Relaxed surfaces of Ta2VO6 (P42/mnm)

Miller indices refer to the conventional cell with roughly a = 4.7 Å, c = 9.1 Å. A slab's termination, or an adsorbate's site, needn't be the most stable one. Unless it was free, the lattice is the bulk crystal's, which may come from another functional.

A (001) slab (48 O, 16 Ta and 8 V atoms), relaxed in r2SCAN+U:
72
Lattice="4.7782 0 0 0 9.5564 0 0 0 33.1989" pbc="T T F"
V 3.381 5.023 7.329
O 2.306 6.666 7.319
O 2.911 3.158 7.388
O 0.994 8.588 9.045
O 3.697 1 9.084
Ta 2.491 2.518 9.079
O 3.834 5.775 9.127
Ta 2.293 7.216 9.091
O 0.912 3.716 9.15
Ta 4.773 0.07 10.37
O 1.382 1.425 10.366
O 1.44 6.181 10.431
O 3.414 8.143 10.362
O 3.339 3.409 10.488
Ta 0.051 4.773 10.483
O 3.87 0.887 11.991
V 2.358 2.365 12.047
O 0.897 3.876 12.04
O 3.903 5.679 12.032
V 2.422 7.186 12.042
O 0.894 8.678 11.983
Ta 0.008 9.54 13.509
O 1.397 1.404 13.644
O 3.36 3.365 13.628
Ta 4.765 4.781 13.6
O 1.419 6.192 13.628
O 3.375 8.143 13.645
O 3.796 0.973 14.954
Ta 2.406 2.37 15.048
O 0.982 3.797 14.979
O 3.798 5.759 14.992
Ta 2.365 7.175 15.048
O 0.975 8.578 14.966
V 4.771 0.006 16.578
O 1.492 1.497 16.594
O 3.285 3.28 16.592
V 0.006 4.771 16.609
O 1.496 6.27 16.594
O 3.281 8.064 16.594
Ta 2.371 2.407 18.139
Ta 2.412 7.158 18.139
O 3.794 0.979 18.208
O 0.981 3.804 18.233
O 3.802 5.755 18.221
O 0.978 8.573 18.195
O 3.38 3.374 19.542
O 1.402 6.191 19.543
O 1.416 1.411 19.558
O 3.358 8.142 19.56
Ta 0.012 9.551 19.588
Ta 4.769 4.793 19.678
O 3.881 0.9 21.148
V 2.419 2.411 21.136
V 2.356 7.147 21.147
O 0.907 3.888 21.195
O 3.883 5.654 21.206
O 0.875 8.655 21.155
Ta 4.726 0.001 22.705
O 1.438 1.369 22.7
O 3.395 3.348 22.82
Ta 0.004 4.703 22.817
O 1.364 6.187 22.823
O 3.337 8.152 22.757
O 3.865 1.059 24.038
Ta 2.285 2.256 24.11
O 1.082 3.776 24.105
O 3.784 5.743 24.14
Ta 2.482 7.113 24.095
O 0.944 8.555 24.06
O 1.856 1.605 25.794
O 2.461 7.65 25.871
V 1.39 9.294 25.865

A (110) slab (96 O, 32 Ta and 16 V atoms), relaxed in r2SCAN+U:
144
Lattice="9.1494 0 0 0 13.5148 0 0 0 27.8056" pbc="T T F"
O 4.575 6.756 7.414
O 4.575 13.513 7.414
O 1.587 6.756 7.45
O 7.563 6.756 7.45
O 1.587 13.513 7.45
O 7.563 13.513 7.45
Ta 3.018 6.755 8.545
Ta 6.132 6.755 8.545
Ta 3.018 13.512 8.545
Ta 6.132 13.512 8.545
O 2.917 2.064 8.68
O 6.232 2.064 8.68
O 0 2.151 8.71
O 0 4.605 8.713
O 2.917 4.69 8.678
O 6.232 4.69 8.678
V 0 6.756 8.726
O 2.917 8.821 8.68
O 6.232 8.821 8.68
O 0 8.909 8.71
O 0 11.362 8.713
O 2.917 11.447 8.678
O 6.232 11.447 8.678
V 0 13.513 8.726
V 4.575 3.377 8.967
V 4.575 10.134 8.967
Ta 1.551 3.377 9.057
Ta 7.598 3.377 9.057
Ta 1.551 10.134 9.057
Ta 7.598 10.134 9.057
O 4.575 6.755 9.979
O 4.575 13.512 9.979
O 1.639 -0.001 10.141
O 7.51 -0.001 10.141
O 1.639 6.756 10.141
O 7.51 6.756 10.141
O 1.574 3.378 10.907
O 7.576 3.378 10.907
O 1.574 10.135 10.907
O 7.576 10.135 10.907
O 4.575 3.378 11.034
O 4.575 10.136 11.034
Ta 1.553 0 12.046
V 4.575 0 12.014
Ta 7.596 0 12.046
Ta 1.553 6.757 12.046
V 4.575 6.758 12.014
Ta 7.596 6.757 12.046
O 0 1.263 12.162
O 2.955 1.403 12.178
O 6.194 1.403 12.178
O 2.955 5.354 12.181
O 6.194 5.354 12.181
O 0 5.494 12.163
O 0 8.02 12.162
O 2.955 8.16 12.178
O 6.194 8.16 12.178
O 2.955 12.112 12.181
O 6.194 12.112 12.181
O 0 12.252 12.163
V 0 3.378 12.327
V 0 10.136 12.327
Ta 3.046 3.379 12.364
Ta 6.104 3.379 12.364
Ta 3.046 10.136 12.364
Ta 6.104 10.136 12.364
O 4.575 3.378 13.594
O 4.575 10.136 13.594
O 1.636 3.378 13.669
O 7.513 3.378 13.669
O 1.636 10.135 13.669
O 7.513 10.135 13.669
O 1.637 0.002 14.136
O 7.513 0.002 14.136
O 1.637 6.76 14.136
O 7.513 6.76 14.136
O 4.575 0.001 14.211
O 4.575 6.759 14.211
Ta 3.046 0.001 15.441
Ta 6.103 0.001 15.441
Ta 3.046 6.758 15.441
Ta 6.103 6.758 15.441
V 0 0 15.478
V 0 6.758 15.478
O 2.956 1.977 15.627
O 6.194 1.977 15.627
O 0 2.117 15.643
O 0 4.642 15.641
O 2.955 4.782 15.624
O 6.194 4.782 15.624
O 2.956 8.734 15.627
O 6.194 8.734 15.627
O 0 8.874 15.643
O 0 11.4 15.641
O 2.955 11.54 15.624
O 6.194 11.54 15.624
Ta 1.554 3.38 15.759
V 4.575 3.379 15.792
Ta 7.596 3.38 15.759
Ta 1.554 10.137 15.759
V 4.575 10.137 15.792
Ta 7.596 10.137 15.759
O 4.575 -0.001 16.772
O 4.575 6.757 16.772
O 1.574 0 16.898
O 7.576 0 16.898
O 1.574 6.757 16.898
O 7.576 6.757 16.898
O 1.638 3.38 17.665
O 7.512 3.38 17.665
O 1.638 10.138 17.665
O 7.512 10.138 17.665
O 4.575 3.382 17.825
O 4.575 10.139 17.825
Ta 1.551 0.001 18.748
Ta 7.598 0.001 18.748
Ta 1.551 6.758 18.748
Ta 7.598 6.758 18.748
V 4.575 -0.001 18.84
V 4.575 6.756 18.84
O 0 1.229 19.092
O 2.918 1.314 19.124
O 6.232 1.314 19.124
V 0 3.38 19.08
O 2.916 5.445 19.127
O 6.233 5.445 19.127
O 0 5.533 19.094
O 0 7.986 19.092
O 2.918 8.071 19.124
O 6.232 8.071 19.124
V 0 10.137 19.08
O 2.916 12.203 19.127
O 6.233 12.203 19.127
O 0 12.29 19.094
Ta 3.018 3.38 19.259
Ta 6.132 3.38 19.259
Ta 3.018 10.137 19.259
Ta 6.132 10.137 19.259
O 1.588 3.379 20.355
O 4.575 3.379 20.39
O 7.562 3.379 20.355
O 1.588 10.136 20.355
O 4.575 10.137 20.39
O 7.562 10.136 20.355

A (103) slab (96 O, 32 Ta and 16 V atoms), relaxed in r2SCAN+U:
144
Lattice="9.5564 0 0 0 17.0057 0 0 0 24.2847" pbc="T T F"
O 1.121 5.235 7.406
O 5.899 5.235 7.406
O 1.268 13.737 7.406
O 6.046 13.737 7.406
O 0.767 2.282 7.548
O 5.545 2.282 7.548
O 1.623 10.785 7.548
O 6.401 10.785 7.548
O 1.059 8.048 7.607
O 5.837 8.048 7.607
O 1.33 16.551 7.607
O 6.108 16.551 7.607
V 2.144 3.661 8.249
V 6.922 3.661 8.249
V 0.245 12.164 8.249
V 5.023 12.164 8.249
Ta 0.128 0.836 8.421
Ta 4.906 0.836 8.421
Ta 0.24 6.508 8.365
Ta 5.018 6.508 8.365
Ta 2.261 9.339 8.421
Ta 7.039 9.339 8.421
Ta 2.149 15.011 8.365
Ta 6.928 15.011 8.365
O 3.401 7.643 8.757
O 8.179 7.643 8.757
O 3.766 16.146 8.757
O 8.545 16.146 8.757
O 3.265 1.87 9.09
O 8.043 1.87 9.09
O 3.82 4.902 9.148
O 8.598 4.902 9.148
O 3.903 10.373 9.09
O 8.681 10.373 9.09
O 3.348 13.405 9.148
O 8.126 13.405 9.148
O 0.917 0.789 10.12
O 5.695 0.789 10.12
O 0.988 6.33 10.091
O 5.766 6.33 10.091
O 1.472 9.291 10.12
O 6.25 9.291 10.12
O 1.402 14.833 10.091
O 6.18 14.833 10.091
O 1.391 3.517 10.201
O 6.169 3.517 10.201
O 0.998 12.02 10.201
O 5.776 12.02 10.201
Ta 2.44 1.986 10.839
Ta 7.219 1.986 10.839
Ta 4.673 4.74 10.844
Ta 9.451 4.74 10.844
V 2.513 7.574 10.812
V 7.292 7.574 10.812
Ta 4.727 10.489 10.839
Ta 9.505 10.489 10.839
Ta 2.495 13.242 10.844
Ta 7.273 13.242 10.844
V 4.654 16.077 10.812
V 9.432 16.077 10.812
O 3.232 0.343 11.632
O 8.01 0.343 11.632
O 3.844 3.137 11.589
O 8.622 3.137 11.589
O 3.936 8.846 11.632
O 8.714 8.846 11.632
O 3.323 11.64 11.589
O 8.102 11.64 11.589
O 3.401 5.902 11.732
O 8.179 5.902 11.732
O 3.766 14.405 11.732
O 8.544 14.405 11.732
O 1.013 4.838 12.552
O 5.791 4.838 12.552
O 1.376 13.341 12.552
O 6.154 13.341 12.552
O 1.545 1.894 12.654
O 6.323 1.894 12.654
O 1.456 7.604 12.696
O 6.234 7.604 12.696
O 0.844 10.397 12.654
O 5.622 10.397 12.654
O 0.933 16.107 12.696
O 5.712 16.107 12.696
Ta 2.337 0.251 13.447
Ta 7.115 0.251 13.447
Ta 2.284 6.001 13.441
Ta 7.062 6.001 13.441
Ta 0.052 8.754 13.447
Ta 4.83 8.754 13.447
Ta 0.105 14.504 13.441
Ta 4.883 14.504 13.441
V 0.124 3.167 13.473
V 4.902 3.167 13.473
V 2.266 11.67 13.473
V 7.044 11.67 13.473
O 3.781 7.222 14.084
O 8.56 7.222 14.084
O 3.386 15.725 14.084
O 8.164 15.725 14.084
O 3.861 1.449 14.164
O 8.639 1.449 14.164
O 3.377 4.411 14.195
O 8.155 4.411 14.195
O 3.306 9.952 14.164
O 8.084 9.952 14.164
O 3.79 12.914 14.195
O 8.569 12.914 14.195
O 1.43 5.838 15.136
O 6.208 5.838 15.136
O 0.959 14.341 15.136
O 5.737 14.341 15.136
O 1.514 0.367 15.196
O 6.292 0.367 15.196
O 0.875 8.87 15.196
O 5.653 8.87 15.196
O 1.011 3.098 15.526
O 5.789 3.098 15.526
O 1.378 11.601 15.526
O 6.156 11.601 15.526
Ta 4.65 1.402 15.863
Ta 9.429 1.402 15.863
Ta 2.628 4.232 15.92
Ta 7.406 4.232 15.92
Ta 2.517 9.905 15.863
Ta 7.295 9.905 15.863
Ta 4.539 12.735 15.92
Ta 9.317 12.735 15.92
V 4.533 7.077 16.036
V 9.312 7.077 16.036
V 2.634 15.58 16.036
V 7.412 15.58 16.036
O 3.448 2.692 16.678
O 8.227 2.692 16.678
O 3.158 8.457 16.733
O 7.936 8.457 16.733
O 3.719 11.195 16.678
O 8.497 11.195 16.678
O 4.01 16.96 16.733
O 8.788 16.96 16.733
O 3.508 5.506 16.88
O 8.286 5.506 16.88
O 3.659 14.009 16.88
O 8.437 14.009 16.88

A (100) slab (48 O, 16 Ta and 8 V atoms), relaxed in r2SCAN+U:
72
Lattice="4.7782 0 0 0 9.1494 0 0 0 33.5821" pbc="T T F"
O 2.871 2.892 7.324
O 2.871 6.257 7.324
O 3.233 0 7.511
V 2.341 4.575 8.431
Ta 2.542 1.531 8.464
Ta 2.542 7.618 8.464
O 1.296 0 9.087
O 1.327 2.907 9.369
O 1.327 6.243 9.369
O 3.806 1.608 9.862
O 3.873 4.575 9.945
O 3.806 7.542 9.862
V 0.052 0 10.787
Ta 0.065 3.044 10.821
Ta 0.065 6.105 10.821
O 0.961 4.575 11.697
O 1.028 1.612 11.785
O 1.028 7.537 11.785
O 3.415 2.948 12.236
O 3.415 6.201 12.236
O 3.336 0 12.317
Ta 2.435 1.547 13.206
V 2.448 4.575 13.216
Ta 2.435 7.603 13.206
O 1.533 0 14.099
O 1.45 2.96 14.178
O 1.45 6.19 14.178
O 3.838 1.616 14.625
O 3.838 7.533 14.625
O 3.929 4.575 14.707
V 0.044 0 15.597
Ta 0.048 3.023 15.597
Ta 0.048 6.126 15.597
O 0.943 4.575 16.487
O 1.029 1.616 16.572
O 1.029 7.534 16.572
O 3.418 2.959 17.011
O 3.418 6.19 17.011
O 3.332 0 17.096
Ta 2.437 1.552 17.987
V 2.433 4.575 17.986
Ta 2.437 7.598 17.987
O 1.54 0 18.876
O 1.449 2.958 18.959
O 1.449 6.191 18.959
O 3.839 1.615 19.405
O 3.839 7.535 19.405
O 3.923 4.575 19.485
V 0.059 0 20.367
Ta 0.046 3.028 20.377
Ta 0.046 6.121 20.377
O 1.026 1.627 21.347
O 0.947 4.575 21.266
O 1.026 7.523 21.347
O 3.417 2.963 21.798
O 3.417 6.187 21.798
O 3.351 0 21.887
Ta 2.454 1.531 22.762
V 2.441 4.575 22.796
Ta 2.454 7.619 22.762
O 1.484 0 23.639
O 1.417 2.967 23.721
O 1.417 6.182 23.721
O 3.716 1.668 24.214
O 3.716 7.482 24.214
O 3.685 4.575 24.496
Ta 0.153 3.043 25.12
Ta 0.153 6.106 25.12
V 4.73 0 25.153
O 0.843 4.575 26.073
O 0.481 1.683 26.259
O 0.481 7.467 26.259

A (101) slab (72 O, 24 Ta and 12 V atoms), relaxed in r2SCAN+U:
108
Lattice="9.5564 0 0 0 10.322 0 0 0 27.6063" pbc="T T F"
O 4.262 8.555 7.339
O 9.04 8.555 7.339
O 1.461 1.795 7.457
O 6.24 1.795 7.457
V 0.256 0.137 7.708
V 5.034 0.138 7.708
O 4.056 5.924 8.678
O 8.833 5.923 8.678
O 3.445 0.684 8.942
O 8.223 0.684 8.942
Ta 4.675 7.724 8.901
Ta 9.453 7.724 8.901
Ta 2.281 2.439 8.965
Ta 7.059 2.439 8.965
O 1.473 4.14 9.049
O 6.251 4.14 9.049
O 1.2 9.255 9.085
O 5.978 9.255 9.085
O 3.893 3.212 9.878
O 8.671 3.212 9.879
Ta 0.095 4.94 10.144
Ta 4.873 4.94 10.144
O 3.435 8.335 10.166
O 8.213 8.335 10.166
O 1.047 6.676 10.299
O 5.825 6.676 10.299
O 1.459 1.482 10.382
O 6.238 1.482 10.382
Ta 2.481 10.057 10.371
Ta 7.259 10.057 10.371
O 3.433 5.475 11.517
O 8.211 5.475 11.518
O 3.832 0.328 11.645
O 8.611 0.328 11.645
V 4.772 2.245 11.66
V 9.55 2.245 11.66
V 2.425 7.351 11.722
V 7.204 7.351 11.722
O 1.011 4.103 11.761
O 5.789 4.103 11.761
O 1.445 9.253 11.849
O 6.223 9.254 11.849
O 3.308 2.913 12.957
O 8.086 2.913 12.957
Ta 2.393 4.731 13.001
Ta 7.171 4.731 13.001
O 3.922 8.061 13.056
O 8.701 8.061 13.056
Ta 0.044 9.819 13.17
Ta 4.822 9.819 13.17
O 1.006 1.242 13.274
O 5.784 1.242 13.274
O 1.438 6.399 13.315
O 6.216 6.399 13.315
O 3.394 0.233 14.336
O 8.173 0.233 14.336
O 3.827 5.399 14.296
O 8.606 5.399 14.296
Ta 2.433 1.979 14.441
Ta 7.211 1.979 14.44
O 1.533 3.736 14.556
O 6.311 3.736 14.556
Ta 0.004 7.066 14.61
Ta 4.782 7.067 14.61
O 0.919 8.885 14.653
O 5.697 8.885 14.653
O 3.835 2.544 15.76
O 8.613 2.545 15.759
V 0.035 4.447 15.889
V 4.813 4.447 15.889
O 3.401 7.694 15.851
O 8.179 7.694 15.851
O 1.442 1.147 15.964
O 6.221 1.147 15.964
V 2.384 9.552 15.951
V 7.162 9.552 15.95
O 1.044 6.322 16.094
O 5.823 6.322 16.094
Ta 0.09 1.738 17.239
Ta 4.869 1.738 17.239
O 3.848 10.314 17.231
O 8.627 10.314 17.231
O 3.436 5.12 17.313
O 8.214 5.121 17.313
O 1.044 3.461 17.445
O 5.822 3.461 17.445
Ta 2.484 6.855 17.467
Ta 7.262 6.856 17.467
O 1.506 8.586 17.733
O 6.284 8.586 17.733
O 3.586 2.539 18.524
O 8.364 2.539 18.524
O 3.862 7.657 18.562
O 8.64 7.658 18.562
Ta 4.672 9.356 18.647
Ta 9.451 9.357 18.647
O 1.058 0.795 18.667
O 5.836 0.795 18.667
Ta 2.284 4.071 18.709
Ta 7.062 4.072 18.709
O 1.666 5.872 18.934
O 6.444 5.873 18.933
V 2.646 1.334 19.904
V 7.424 1.335 19.904
O 3.856 10.002 20.157
O 8.635 10.003 20.156
O 1.87 3.238 20.27
O 6.65 3.239 20.271

A (111) slab (96 O, 32 Ta and 16 V atoms, net moment 2 μB), relaxed in r2SCAN+U:
144
Lattice="10.322 0 0 4.4238 12.7703 0 0 0 28.1268" pbc="T T F"
O 9.261 10.993 7.379
O 7.252 4.684 7.577
O 5.059 3.347 8.102
O 6.332 7.096 8.095
O 4.139 0.75 8.157
O 7.125 9.708 8.18
V 5.174 10.261 8.22
Ta 5.566 5.257 8.39
O 12.334 10.072 8.448
Ta 7.928 11.717 8.361
O 9.947 3.713 8.518
O 5.973 11.996 8.592
Ta 5.551 1.754 8.915
Ta 7.715 8.043 8.922
O 3.92 5.827 8.963
V 8.22 4.312 9.07
V 10.427 10.69 9.128
O 11.106 12.768 9.138
O 7.502 2.309 9.174
O 8.859 6.34 9.183
O 9.663 8.656 9.153
O 2.284 2.788 9.718
O 4.481 9.2 9.729
Ta 8.294 0.683 10.033
O 6.414 4.949 10.047
Ta 10.485 7.064 10.04
O 10.069 1.487 10.112
Ta 10.839 3.383 10.067
O 12.254 7.876 10.148
Ta 12.926 9.767 10.117
O 8.626 11.341 10.056
O 13.636 11.744 10.112
O 11.389 5.359 10.152
O 4.956 1.914 10.658
V 2.996 6.11 10.746
O 7.116 8.232 10.658
V 5.237 12.482 10.667
O 9.11 3.985 11.035
O 11.331 10.388 11.079
O 2.676 0.533 11.368
O 3.964 4.311 11.446
O 6.183 10.691 11.397
Ta 3.088 2.507 11.485
O 4.866 6.936 11.457
Ta 5.303 8.878 11.592
O 7.729 0.884 11.78
O 9.933 7.283 11.787
Ta 5.647 5.191 11.945
Ta 7.867 11.574 11.937
O 1.384 3.083 12.071
O 3.605 9.465 12.108
V 5.853 1.549 12.536
O 6.611 3.522 12.462
O 7.443 5.91 12.466
V 8.059 7.932 12.532
O 8.819 9.908 12.474
O 9.646 12.302 12.478
O 2.248 6.378 12.843
O 4.473 12.754 12.833
Ta 8.442 4.226 12.862
Ta 10.629 10.629 12.961
O 3.96 2.183 13.239
O 6.191 8.603 13.271
O 9.179 2.492 13.465
O 10.087 5.135 13.467
O 11.386 8.879 13.487
O 12.31 11.519 13.485
Ta 8.586 0.603 13.669
Ta 10.791 6.99 13.676
O 4.948 5.439 13.774
O 7.145 11.834 13.757
V 11.064 3.321 14.044
V 13.271 9.705 14.083
O 6.87 1.19 14.369
O 9.067 7.586 14.353
Ta 3.225 6.038 14.451
Ta 5.43 12.424 14.456
O 1.704 1.507 14.641
O 2.632 4.143 14.639
O 3.926 7.892 14.659
O 4.838 10.532 14.662
O 7.824 4.421 14.856
O 10.055 10.839 14.888
Ta 3.387 2.399 15.164
O 9.542 0.27 15.293
O 11.766 6.647 15.285
Ta 5.571 8.801 15.265
O 4.37 0.721 15.647
V 5.955 5.09 15.594
V 8.162 11.474 15.59
O 5.195 3.115 15.654
O 6.572 7.113 15.659
O 7.404 9.501 15.666
O 10.407 3.558 16.019
O 12.63 9.937 16.056
Ta 6.147 1.446 16.19
Ta 8.365 7.832 16.182
O 4.082 5.742 16.341
O 6.287 12.14 16.346
Ta 8.71 4.145 16.535
Ta 10.926 10.515 16.641
O 7.829 2.332 16.729
O 9.146 6.087 16.67
O 10.047 8.71 16.683
O 11.339 12.489 16.757
O 2.682 2.635 17.048
O 4.905 9.037 17.093
V 11.016 6.913 17.384
V 8.778 0.541 17.459
O 6.897 4.791 17.468
O 9.058 11.111 17.468
O 10.701 1.279 18.015
Ta 11.41 3.257 18.009
O 12.082 5.146 17.978
O 12.947 7.663 17.976
O 14.267 11.536 18.012
O 5.388 1.68 18.07
Ta 3.529 5.959 18.087
O 7.599 8.073 18.079
Ta 13.497 9.641 18.061
Ta 5.72 12.34 18.093
O 9.532 3.823 18.398
O 11.731 10.236 18.409
O 5.154 6.682 18.945
O 2.907 0.254 18.99
V 3.586 2.332 18.999
O 4.35 4.367 18.973
O 6.512 10.713 18.952
V 5.794 8.712 19.058
Ta 6.298 4.978 19.205
O 10.095 7.193 19.169
Ta 8.463 11.27 19.211
O 8.041 1.026 19.532
O 4.068 9.313 19.609
O 1.679 2.951 19.68
Ta 8.447 7.765 19.736
Ta 6.086 1.305 19.765
V 8.842 2.759 19.906
O 6.891 3.314 19.946
O 7.68 5.926 20.031
O 8.955 9.675 20.022
O 9.874 12.273 19.972
O 6.763 8.338 20.552
O 4.754 2.032 20.747

A (111) slab (96 O, 32 Ta and 16 V atoms, net moment 2 μB), relaxed in r2SCAN+U:
144
Lattice="10.322 0 0 4.4238 12.7703 0 0 0 28.1268" pbc="T T F"
O 9.275 10.985 7.418
O 7.275 4.681 7.588
O 5.084 3.346 8.105
O 6.349 7.086 8.1
O 4.157 0.754 8.163
O 7.127 9.705 8.203
V 5.185 10.287 8.235
Ta 5.583 5.249 8.392
Ta 7.943 11.723 8.398
O 9.971 3.722 8.536
O 12.31 10.045 8.451
O 5.99 12.013 8.569
Ta 5.575 1.744 8.92
Ta 7.725 8.046 8.928
O 3.937 5.821 8.968
V 8.24 4.308 9.077
O 11.119 12.768 9.146
O 7.526 2.307 9.175
O 8.878 6.334 9.187
O 9.672 8.652 9.172
V 10.422 10.69 9.16
O 2.313 2.797 9.719
O 4.485 9.192 9.726
Ta 8.311 0.682 10.043
Ta 10.495 7.058 10.046
O 10.099 1.497 10.109
Ta 10.867 3.366 10.077
O 6.431 4.947 10.059
Ta 12.934 9.772 10.11
O 8.628 11.352 10.086
O 13.654 11.725 10.079
O 11.401 5.352 10.17
O 12.263 7.873 10.16
O 4.981 1.922 10.662
V 3.007 6.103 10.745
O 7.123 8.211 10.665
V 5.244 12.483 10.673
O 9.115 3.986 11.056
O 11.343 10.388 11.1
O 2.703 0.54 11.343
O 3.99 4.306 11.441
O 4.879 6.931 11.445
O 6.192 10.667 11.363
Ta 3.118 2.487 11.485
Ta 5.307 8.879 11.586
O 7.725 0.885 11.76
O 9.936 7.279 11.792
Ta 5.665 5.196 11.943
Ta 7.805 11.577 12.033
O 1.415 3.085 12.074
O 3.614 9.448 12.116
O 6.62 3.525 12.467
O 7.449 5.906 12.476
V 8.064 7.932 12.534
O 8.829 9.91 12.47
O 9.649 12.304 12.484
V 5.884 1.543 12.551
O 4.551 12.731 12.614
O 2.245 6.373 12.844
Ta 8.457 4.197 12.866
Ta 10.625 10.673 12.951
O 3.964 2.189 13.253
O 6.192 8.603 13.269
O 9.197 2.49 13.47
O 10.093 5.147 13.472
O 11.379 8.871 13.485
O 12.327 11.507 13.479
Ta 8.791 0.525 13.633
Ta 10.793 7.008 13.672
O 4.949 5.443 13.767
O 7.14 11.83 13.766
V 11.075 3.327 14.043
V 13.261 9.696 14.084
O 6.873 1.192 14.361
O 9.065 7.581 14.36
Ta 3.221 6.015 14.456
Ta 5.224 12.501 14.493
O 1.688 1.516 14.647
O 2.636 4.152 14.641
O 3.922 7.877 14.655
O 4.816 10.534 14.656
O 7.822 4.421 14.858
O 10.051 10.834 14.874
Ta 3.391 2.351 15.175
O 11.77 6.65 15.284
Ta 5.557 8.828 15.26
O 9.463 0.289 15.512
O 4.365 0.719 15.643
V 5.95 5.09 15.593
V 8.13 11.479 15.575
O 5.186 3.112 15.657
O 6.564 7.117 15.651
O 7.394 9.498 15.66
O 10.4 3.576 16.01
Ta 6.209 1.444 16.094
O 12.599 9.939 16.053
Ta 8.347 7.827 16.184
O 4.079 5.744 16.335
O 6.289 12.137 16.367
Ta 8.707 4.144 16.541
Ta 10.896 10.536 16.641
O 9.135 6.092 16.682
O 10.024 8.717 16.686
O 7.823 2.355 16.763
O 11.312 12.483 16.785
O 2.671 2.637 17.026
O 4.9 9.038 17.071
V 11.004 6.921 17.383
V 8.77 0.539 17.454
O 6.89 4.812 17.462
O 9.033 11.102 17.465
O 10.684 1.298 18.047
O 5.387 1.67 18.042
Ta 11.403 3.251 18.016
O 12.072 5.151 17.966
O 12.936 7.671 17.956
O 14.237 11.527 18.018
Ta 3.518 5.965 18.081
O 7.583 8.077 18.068
Ta 13.469 9.658 18.05
Ta 5.703 12.341 18.083
O 9.528 3.83 18.401
O 11.701 10.225 18.407
O 5.135 6.69 18.94
O 2.895 0.255 18.98
V 3.591 2.334 18.966
O 4.342 4.372 18.955
O 6.489 10.716 18.952
V 5.774 8.715 19.051
Ta 6.288 4.977 19.199
O 10.077 7.201 19.161
Ta 8.439 11.28 19.207
O 8.023 1.01 19.556
O 4.043 9.302 19.591
Ta 6.071 1.3 19.729
O 1.703 2.98 19.676
Ta 8.431 7.774 19.734
V 8.829 2.736 19.892
O 6.888 3.318 19.924
O 7.664 5.937 20.026
O 8.93 9.677 20.021
O 9.856 12.269 19.966
O 6.739 8.341 20.541
O 4.739 2.04 20.708

A (102) slab (48 O, 16 Ta and 8 V atoms), relaxed in r2SCAN+U with the first 29 atoms held:
72
Lattice="4.7782 0 0 0 13.2302 0 0 0 28.4156" pbc="T T F"
O 0.979 4.502 11.723
Ta 2.389 9.125 11.681
O 3.368 10.806 12.021
V 0 6.327 12.214
O 1.41 1.849 12.407
Ta 2.389 3.53 12.747
O 3.799 8.153 12.705
O 0.894 12.297 12.832
O 3.283 5.247 13.248
Ta 0 0.784 13.333
O 1.41 9.391 13.375
O 3.799 2.465 13.673
V 2.389 11.217 13.866
O 0.979 6.738 14.059
Ta 0 8.419 14.399
O 3.368 13.042 14.357
O 1.496 3.956 14.484
O 3.885 10.137 14.9
O 0.979 1.05 15.027
Ta 2.389 5.673 14.985
O 3.368 7.354 15.325
V 0 2.876 15.518
O 1.41 11.628 15.711
O 3.799 4.701 16.009
Ta 2.389 0.079 16.051
O 0.894 8.846 16.136
O 3.283 1.796 16.552
Ta 0 10.563 16.637
O 1.41 5.94 16.68
O 1.177 0.451 7.406
O 1.489 10.889 7.92
Ta 0.103 1.862 8.138
O 4.051 3.637 8.305
O 1.17 8.007 8.404
Ta 2.201 12.431 8.508
O 3.382 0.903 8.665
V 0.137 9.691 8.915
O 1.451 5.322 9.111
O 3.837 11.59 9.361
Ta 2.186 7 9.525
O 1.117 2.575 9.586
Ta 0.004 4.309 9.939
O 3.309 8.69 10.009
O 1.407 12.879 10.143
O 3.852 5.986 10.237
V 2.478 1.465 10.598
O 0.987 10.198 10.76
O 3.423 3.294 11.077
Ta 4.721 11.84 11.114
O 1.425 7.419 11.206
O 3.889 0.333 11.591
O 3.784 12.194 16.984
V 2.297 7.729 17.176
O 1.012 3.207 17.352
Ta 0.099 4.787 17.633
O 3.333 9.502 17.611
O 1.509 0.428 17.828
O 3.788 6.658 18.148
O 0.904 10.719 18.382
Ta 2.516 2.02 18.516
O 3.443 3.893 18.616
V 4.694 12.585 18.822
O 1.324 8.142 19.198
Ta 2.507 9.872 19.249
O 3.835 1.057 19.273
O 0.974 5.457 19.343
Ta 4.515 7.114 19.772
O 3.223 11.429 19.8
O 1.794 2.787 20.103
V 2.421 4.555 20.144
O 3.639 8.692 20.341
O 3.609 5.869 20.893
